Relaxed surfaces of In3GaP4 (P-43m)

Miller indices refer to the conventional cell with roughly a = 5.8 Å. A slab's termination, or an adsorbate's site, needn't be the most stable one. Unless it was free, the lattice is the bulk crystal's, which may come from another functional.

A (110) slab (3 Ga, 9 In and 12 P atoms), relaxed in r2SCAN with the first 8 atoms held:
24
Lattice="5.7925 0 0 0 8.1918 0 0 0 24.6713" pbc="T T F"
P 1.383 4.096 11.266
P 1.383 0 11.449
In 2.896 2.048 11.358
In 2.896 6.144 11.358
Ga 0 0 13.405
P 4.409 1.956 13.405
In 0 4.096 13.405
P 4.409 6.235 13.405
P 1.343 0 7.001
P 1.117 4.096 7.17
In 2.523 2.091 7.678
In 2.523 6.101 7.678
In 0.054 0 9.228
P 4.438 2.139 9.307
Ga 0.022 4.096 9.272
P 4.438 6.053 9.307
P 1.422 0 15.335
In 2.937 2.044 15.532
P 1.421 4.096 15.527
In 2.937 6.148 15.532
Ga 5.411 4.096 17.025
In 5.426 0 17.106
P 4.285 2.168 17.721
P 4.285 6.024 17.721

A (100) slab (3 Ga, 9 In and 12 P atoms), relaxed in r2SCAN:
24
Lattice="5.7925 0 0 0 5.7925 0 0 0 31.7174" pbc="T T F"
In 2.896 0 8.272
P 4.668 1.564 8.581
P 1.125 4.228 8.581
In 2.896 2.896 10.017
Ga 0 0 10.077
P 1.4 1.388 11.453
P 4.393 4.405 11.453
In 2.896 0 12.974
In 0 2.896 12.955
P 4.415 1.384 14.477
P 1.378 4.408 14.477
Ga 0 0 15.859
In 2.896 2.896 15.859
P 1.384 1.378 17.241
P 4.408 4.415 17.241
In 0 2.896 18.744
In 2.896 0 18.762
P 4.405 1.4 20.264
P 1.388 4.393 20.264
Ga 0 0 21.64
In 2.896 2.896 21.701
P 1.564 1.125 23.136
P 4.228 4.668 23.136
In 0 2.896 23.446

A (331) slab (8 Ga, 24 In and 32 P atoms), relaxed in r2SCAN with the first 27 atoms held:
64
Lattice="8.1918 0 0 4.0959 17.8536 0 0 0 24.0784" pbc="T T F"
P 2.14 3.352 9.947
P 6.052 3.352 9.947
P 4.096 12.132 10.006
Ga 4.096 4.698 10.264
In 8.192 4.698 10.264
In 6.144 13.625 10.264
In 10.24 13.625 10.264
P 8.192 17.812 11.157
P 2.14 8.99 11.276
P 6.052 8.99 11.276
P 4.096 17.769 11.335
In 2.048 1.409 11.593
In 6.144 1.409 11.593
Ga 4.096 10.336 11.593
In 8.192 10.336 11.593
P 4.096 5.596 12.486
P 6.052 14.628 12.604
P 10.331 14.628 12.604
P 8.192 5.554 12.664
In 2.048 7.047 12.922
In 6.144 7.047 12.922
Ga 4.096 15.974 12.922
In 8.192 15.974 12.922
P 4.096 11.234 13.814
P 1.956 2.412 13.933
P 6.235 2.412 13.933
P 8.192 11.192 13.993
P 8.192 0.792 7.069
P 6.277 9.744 7.146
P 10.108 9.743 7.146
P 4.096 0.531 7.185
In 4.097 10.667 7.927
In 2.09 1.74 7.97
In 6.103 1.74 7.97
Ga 8.193 10.656 8.072
P 8.193 6.404 8.464
P 6.245 15.39 8.497
P 10.141 15.389 8.496
P 4.097 6.291 8.563
In 2.063 7.768 8.838
In 6.131 7.768 8.837
In 4.097 16.702 8.8
Ga 8.194 16.659 8.858
P 8.192 12.168 9.915
In 4.096 3.804 14.302
Ga 8.192 3.779 14.283
In 6.135 12.715 14.314
In 10.249 12.715 14.313
In 2.035 0.328 15.227
In 6.157 0.328 15.229
In 4.096 9.243 15.227
Ga 8.192 9.244 15.164
P 4.096 16.755 15.268
P 1.938 7.997 15.482
P 6.255 7.998 15.482
P 8.192 16.8 15.534
In 1.999 5.684 16.515
In 6.194 5.685 16.514
Ga 8.192 14.639 16.485
P 8.192 4.222 16.644
In 4.096 14.595 16.573
P 4.097 4.416 16.85
P 6.274 13.384 16.841
P 10.11 13.383 16.841

A (210) slab (4 Ga, 12 In and 16 P atoms), relaxed in r2SCAN with the first 14 atoms held:
32
Lattice="5.7925 0 0 0 12.9523 0 0 0 24.586" pbc="T T F"
In 0 1.295 10.321
In 2.896 7.771 10.321
P 1.383 9.743 10.882
P 4.409 3.325 10.998
Ga 0 5.181 11.616
In 2.896 11.657 11.616
P 4.409 7.037 12.235
P 1.383 0.619 12.351
In 2.896 2.59 12.912
In 0 9.067 12.912
P 1.383 4.562 13.472
P 4.409 11.096 13.588
Ga 0 0 14.207
In 2.896 6.476 14.207
P 2.135 10.134 7.379
In 4.647 6.096 8.033
P 1.37 1.798 8.161
P 3.917 8.909 8.188
In 2.616 12.534 8.172
Ga 0.101 10.206 8.954
In 2.617 3.751 9.19
P 1.202 5.858 9.651
P 4.594 12.149 9.659
P 1.62 8.513 14.84
P 4.282 1.822 14.987
In 5.443 4.123 15.31
In 2.996 10.568 15.629
Ga 5.571 8.214 16.19
P 0.863 11.898 16.258
P 4.342 6.174 16.373
In 1.79 1.648 16.564
P 5.159 10.391 17.137

A (310) slab (12 Ga, 36 In and 48 P atoms), relaxed in r2SCAN:
96
Lattice="11.5849 0 0 0 18.3174 0 0 0 25.4124" pbc="T T F"
P 5.082 13.993 7.285
P 5.024 4.929 7.472
In 2.346 0.678 7.778
In 2.369 9.615 7.821
P 1.491 11.943 7.824
P 6.655 12.494 7.782
P 1.202 2.878 7.949
P 6.447 3.249 7.919
In 5.522 16.117 8.544
In 0.405 17.096 8.493
Ga 5.566 6.809 8.709
Ga 0.465 7.978 8.701
P 10.015 0.261 8.793
P 10.096 9.157 8.793
P 4.572 8.936 8.948
P 4.508 0.084 8.988
In 2.962 4.374 8.974
In 3.103 13.51 8.963
In 8.259 4.277 9.285
In 8.278 13.572 9.359
Ga 11.538 1.872 9.73
In 0.015 11.048 9.717
Ga 5.733 2 9.909
In 5.855 11.053 9.856
P 1.544 6.341 9.973
P 1.502 15.368 9.981
P 7.355 6.468 10.111
P 7.259 15.655 10.28
P 10.192 3.603 10.73
In 8.853 8.404 10.847
P 10.218 12.908 10.816
In 8.828 17.617 10.785
In 2.963 17.34 10.863
P 4.351 3.595 10.986
In 3.03 8.208 10.964
P 4.469 12.873 11.034
P 1.398 0.958 11.541
P 7.141 1.061 11.622
P 1.417 10.059 11.725
Ga 0.064 14.633 11.748
In 0.037 5.453 11.824
P 7.18 10.072 11.835
In 5.836 5.456 11.945
Ga 5.852 14.627 11.941
P 10.273 16.421 12.55
In 8.643 2.827 12.657
P 10.25 7.409 12.722
In 2.901 11.873 12.727
In 8.693 11.94 12.685
P 4.458 16.403 12.69
In 2.851 2.668 12.756
P 4.48 7.392 12.863
In 0.044 0.04 13.468
Ga 0.059 9.186 13.472
In 5.829 0.042 13.589
P 1.387 13.74 13.578
Ga 5.856 9.179 13.664
P 7.21 13.753 13.687
P 1.348 4.434 13.79
P 7.19 4.537 13.872
P 10.143 1.901 14.427
P 10.262 10.94 14.379
In 8.823 15.605 14.448
In 8.755 6.472 14.549
In 3.035 6.195 14.628
P 4.425 10.904 14.597
In 3.061 15.409 14.565
P 4.399 1.893 14.683
P 1.466 8.157 15.132
P 1.563 17.344 15.302
P 7.294 8.445 15.432
P 7.336 17.471 15.439
Ga 11.525 3.495 15.503
In 0.063 12.76 15.556
Ga 5.745 3.623 15.682
In 5.807 12.765 15.695
In 2.466 1.218 16.127
In 2.486 10.241 16.053
In 8.754 1.121 16.438
P 10.301 5.411 16.425
In 8.896 10.302 16.449
P 10.364 14.877 16.464
P 4.222 5.235 16.619
P 4.303 14.656 16.62
Ga 6.258 15.834 16.712
Ga 11.358 17.003 16.703
In 6.198 6.717 16.92
In 11.314 7.696 16.868
P 0.654 2.246 17.494
P 6.995 2.617 17.464
In 8.139 4.817 17.634
P 0.863 11.318 17.63
P 7.284 11.869 17.589
In 8.161 14.198 17.591
P 10.817 0.566 17.94
P 10.874 9.82 18.127
